Relaxed structures: Cu(001) on Si-ended La2SiO5(010) (X1 oxyorthosilicate structure)

The metal film is strained to fit the substrate, and the learned potential PET-MAD placed it. DFT then relaxed the substrate's upper half and the film's two nearest planes, with the rest of the film rigid.

The substrate's slab alone (32 La, 80 O and 16 Si atoms), relaxed in r2SCAN+rVV10:
128
Lattice="7.0313 0 0 1.126 17.612 0 0 0 32.609" pbc="T T F"
O 0.143 1.628 5.527
O 2.552 3.244 5.532
La 7.262 4.058 5.5
O 5.361 5.213 5.526
O 4.222 10.434 5.527
O 6.63 12.05 5.532
La 4.309 12.864 5.5
O 2.408 14.02 5.526
La 2.354 1.111 5.811
La 6.432 9.917 5.811
O 1.194 8.275 6.487
O 5.273 17.081 6.487
La 3.935 4.529 7.015
La 0.982 13.335 7.015
O 1.504 5.578 7.096
O 5.582 14.384 7.096
La 5.957 1.136 7.429
La 3.005 9.942 7.429
O 6.211 3.433 7.473
O 3.258 12.239 7.473
Si 1.456 7.134 7.601
Si 5.534 15.94 7.601
O 3.751 1.999 7.805
O 0.798 10.805 7.805
O 1.385 1.006 8.055
O 5.463 9.812 8.055
O 2.86 7.541 8.376
O 6.939 16.347 8.376
O 7.349 7.122 8.813
O 4.396 15.928 8.813
Si 2.566 1.809 8.922
Si 6.645 10.615 8.922
La 7.137 4.657 9.191
O 4.874 5.478 9.228
La 4.184 13.463 9.191
O 1.921 14.284 9.228
O 2.184 3.332 9.354
O 6.262 12.138 9.354
La 5.084 7.829 9.542
La 2.131 16.635 9.542
O 6.316 0.836 10.131
O 3.363 9.642 10.131
O 2.873 0.88 10.206
O 6.952 9.687 10.206
La 1.556 7.848 10.911
La 5.635 16.654 10.911
O 5.946 3.371 11.02
La 3.622 4.504 10.999
O 2.994 12.177 11.02
La 7.7 13.31 10.999
O 1.389 5.478 11.103
O 5.468 14.284 11.103
Si 6.129 1.794 11.424
Si 3.176 10.6 11.424
O 3.756 7.014 11.508
O 7.834 15.82 11.508
O 6.229 7.628 11.762
O 3.276 16.434 11.762
O 4.873 1.211 12.289
O 1.92 10.017 12.289
O 0.327 1.808 12.521
O 4.405 10.614 12.521
Si 4.974 7.032 12.609
Si 2.021 15.838 12.609
O 2.735 3.409 12.952
La 0.473 4.354 12.979
O 5.166 5.468 13.024
O 6.811 12.217 12.95
La 4.55 13.16 12.979
O 2.213 14.273 13.022
La 2.557 1.002 13.063
La 6.634 9.809 13.065
O 1.088 7.902 13.878
O 4.687 7.957 13.887
O 5.163 16.703 13.874
O 1.73 16.759 13.888
La 6.095 1.17 14.708
La 3.141 9.974 14.707
O 6.272 3.549 14.778
La 3.978 4.198 14.821
O 1.847 5.494 14.823
O 3.318 12.358 14.782
La 1.022 13.009 14.816
O 5.918 14.298 14.827
O 1.433 1.216 15.216
Si 1.479 7.053 15.186
O 5.511 10.029 15.218
Si 5.55 15.858 15.186
O 3.874 1.73 15.391
O 0.92 10.549 15.379
O 2.653 7.842 16.029
O 6.723 16.649 16.031
Si 2.517 1.7 16.308
O 7.321 6.889 16.323
La 5.057 7.526 16.286
Si 6.601 10.513 16.305
O 4.359 15.697 16.322
La 2.095 16.335 16.287
O 4.866 5.231 16.801
O 1.906 14.04 16.802
O 2.466 3.219 16.877
La 0.288 4.442 16.919
O 6.542 12.029 16.882
La 4.348 13.241 16.918
O 6.693 1.97 17.076
O 3.718 10.775 17.077
O 2.399 0.587 17.517
O 6.502 9.396 17.511
O 2.067 5.598 18.459
La 1.693 7.941 18.471
O 4.394 8.031 18.465
O 6.128 14.418 18.461
O 1.423 16.823 18.472
La 5.751 16.756 18.464
La 3.807 4.277 18.625
La 7.865 13.1 18.624
Si 6.404 2.107 18.676
Si 3.46 10.903 18.686
O 6.215 3.724 18.913
O 3.243 12.518 18.918
Si 1.5 0.199 18.976
Si 5.602 9.015 18.969
O 5.049 1.368 19.106
O 2.149 10.119 19.161
O 4.891 10.414 19.437
O 0.774 1.584 19.456
O 6.758 8.27 19.754
O 3.789 17.077 19.757

The substrate's slab alone (32 La, 80 O and 16 Si atoms), relaxed in r2SCAN+rVV10:
128
Lattice="7.0313 0 0 1.126 17.612 0 0 0 32.609" pbc="T T F"
O 0.143 1.628 5.527
O 2.552 3.244 5.532
La 7.262 4.058 5.5
O 5.361 5.213 5.526
O 4.222 10.434 5.527
O 6.63 12.05 5.532
La 4.309 12.864 5.5
O 2.408 14.02 5.526
La 2.354 1.111 5.811
La 6.432 9.917 5.811
O 1.194 8.275 6.487
O 5.273 17.081 6.487
La 3.935 4.529 7.015
La 0.982 13.335 7.015
O 1.504 5.578 7.096
O 5.582 14.384 7.096
La 5.957 1.136 7.429
La 3.005 9.942 7.429
O 6.211 3.433 7.473
O 3.258 12.239 7.473
Si 1.456 7.134 7.601
Si 5.534 15.94 7.601
O 3.751 1.999 7.805
O 0.798 10.805 7.805
O 1.385 1.006 8.055
O 5.463 9.812 8.055
O 2.86 7.541 8.376
O 6.939 16.347 8.376
O 7.349 7.122 8.813
O 4.396 15.928 8.813
Si 2.566 1.809 8.922
Si 6.645 10.615 8.922
La 7.137 4.657 9.191
O 4.874 5.478 9.228
La 4.184 13.463 9.191
O 1.921 14.284 9.228
O 2.184 3.332 9.354
O 6.262 12.138 9.354
La 5.084 7.829 9.542
La 2.131 16.635 9.542
O 6.316 0.836 10.131
O 3.363 9.642 10.131
O 2.873 0.88 10.206
O 6.952 9.687 10.206
La 1.556 7.848 10.911
La 5.635 16.654 10.911
O 5.946 3.371 11.02
La 3.622 4.504 10.999
O 2.994 12.177 11.02
La 7.7 13.31 10.999
O 1.389 5.478 11.103
O 5.468 14.284 11.103
Si 6.129 1.794 11.424
Si 3.176 10.6 11.424
O 3.756 7.014 11.508
O 7.834 15.82 11.508
O 6.229 7.628 11.762
O 3.276 16.434 11.762
O 4.873 1.211 12.289
O 1.92 10.017 12.289
O 0.327 1.808 12.521
O 4.405 10.614 12.521
Si 4.974 7.032 12.609
Si 2.021 15.838 12.609
O 2.737 3.405 12.947
O 6.816 12.211 12.947
La 0.471 4.35 12.976
O 5.164 5.468 13.023
La 4.55 13.156 12.976
O 2.211 14.274 13.023
La 2.561 1.004 13.055
La 6.639 9.81 13.055
O 1.094 7.897 13.86
O 4.686 7.958 13.886
O 5.172 16.703 13.86
O 1.733 16.764 13.886
La 6.091 1.167 14.703
La 3.138 9.973 14.703
O 6.263 3.549 14.776
La 3.973 4.194 14.816
O 1.836 5.488 14.815
O 3.311 12.355 14.776
La 1.02 13 14.816
O 5.915 14.294 14.815
O 1.428 1.227 15.206
Si 1.47 7.05 15.172
O 5.506 10.033 15.206
Si 5.549 15.856 15.172
O 3.869 1.726 15.393
O 0.916 10.532 15.393
O 2.642 7.837 16.022
O 6.72 16.643 16.022
Si 2.507 1.7 16.305
O 7.308 6.893 16.306
La 5.041 7.525 16.281
Si 6.586 10.506 16.305
O 4.355 15.699 16.306
La 2.088 16.331 16.281
O 4.854 5.231 16.797
O 1.901 14.037 16.797
O 2.46 3.217 16.881
La 7.304 4.44 16.915
O 6.539 12.023 16.881
La 4.351 13.246 16.915
O 6.687 1.969 17.07
O 3.734 10.775 17.07
O 2.379 0.584 17.51
O 6.458 9.39 17.51
O 2.036 5.598 18.442
La 1.66 7.945 18.449
O 6.115 14.404 18.442
La 5.738 16.751 18.449
O 4.36 8.008 18.465
O 1.407 16.814 18.465
La 3.776 4.278 18.613
La 7.855 13.084 18.613
Si 6.387 2.101 18.667
Si 3.435 10.907 18.667
O 6.197 3.717 18.907
O 3.245 12.523 18.907
Si 1.484 0.193 18.97
Si 5.562 8.999 18.97
O 5.031 1.357 19.088
O 2.078 10.163 19.088
O 0.753 1.575 19.454
O 4.831 10.381 19.454
O 6.736 8.275 19.747
O 3.783 17.081 19.747

The strained film alone (80 Cu atoms), relaxed in r2SCAN+rVV10:
80
Lattice="7.0313 0 0 1.126 17.612 0 0 0 32.609" pbc="T T F"
Cu 0.905 1.471 22.016
Cu 4.42 1.471 22.016
Cu 2.775 3.233 22.016
Cu 6.291 3.233 22.016
Cu 1.13 4.994 22.016
Cu 4.646 4.994 22.016
Cu 3 6.755 22.016
Cu 6.516 6.755 22.016
Cu 1.355 8.516 22.016
Cu 4.871 8.516 22.016
Cu 3.226 10.278 22.016
Cu 6.741 10.278 22.016
Cu 1.58 12.039 22.016
Cu 5.096 12.039 22.016
Cu 3.451 13.8 22.016
Cu 6.966 13.8 22.016
Cu 1.806 15.561 22.016
Cu 5.321 15.561 22.016
Cu 3.676 17.322 22.016
Cu 7.192 17.322 22.016
Cu 2.663 1.473 23.782
Cu 6.178 1.473 23.782
Cu 1.018 3.234 23.782
Cu 4.533 3.234 23.782
Cu 2.888 4.995 23.782
Cu 6.404 4.995 23.782
Cu 1.243 6.756 23.782
Cu 4.758 6.756 23.782
Cu 3.113 8.518 23.782
Cu 6.629 8.518 23.782
Cu 1.468 10.279 23.782
Cu 4.984 10.279 23.782
Cu 3.338 12.04 23.782
Cu 6.854 12.04 23.782
Cu 1.693 13.801 23.782
Cu 5.209 13.801 23.782
Cu 3.564 15.562 23.782
Cu 7.079 15.562 23.782
Cu 1.918 17.323 23.782
Cu 5.434 17.323 23.782
Cu 0.906 1.474 25.619
Cu 4.421 1.474 25.619
Cu 2.776 3.235 25.619
Cu 6.292 3.235 25.619
Cu 1.131 4.996 25.619
Cu 4.646 4.996 25.619
Cu 3.001 6.757 25.619
Cu 6.517 6.757 25.619
Cu 1.356 8.519 25.619
Cu 4.872 8.519 25.619
Cu 3.226 10.28 25.619
Cu 6.742 10.28 25.619
Cu 1.581 12.041 25.619
Cu 5.097 12.041 25.619
Cu 3.452 13.802 25.619
Cu 6.967 13.802 25.619
Cu 1.806 15.563 25.619
Cu 5.322 15.563 25.619
Cu 3.677 17.325 25.619
Cu 7.192 17.325 25.619
Cu 2.663 1.474 27.399
Cu 6.179 1.474 27.399
Cu 1.018 3.235 27.399
Cu 4.534 3.235 27.399
Cu 2.889 4.996 27.399
Cu 6.404 4.996 27.399
Cu 1.243 6.757 27.399
Cu 4.759 6.757 27.399
Cu 3.114 8.518 27.399
Cu 6.629 8.518 27.399
Cu 1.469 10.28 27.399
Cu 4.984 10.28 27.399
Cu 3.339 12.041 27.399
Cu 6.855 12.041 27.399
Cu 1.694 13.802 27.399
Cu 5.209 13.802 27.399
Cu 3.564 15.563 27.399
Cu 7.08 15.563 27.399
Cu 1.919 17.325 27.399
Cu 5.435 17.325 27.399
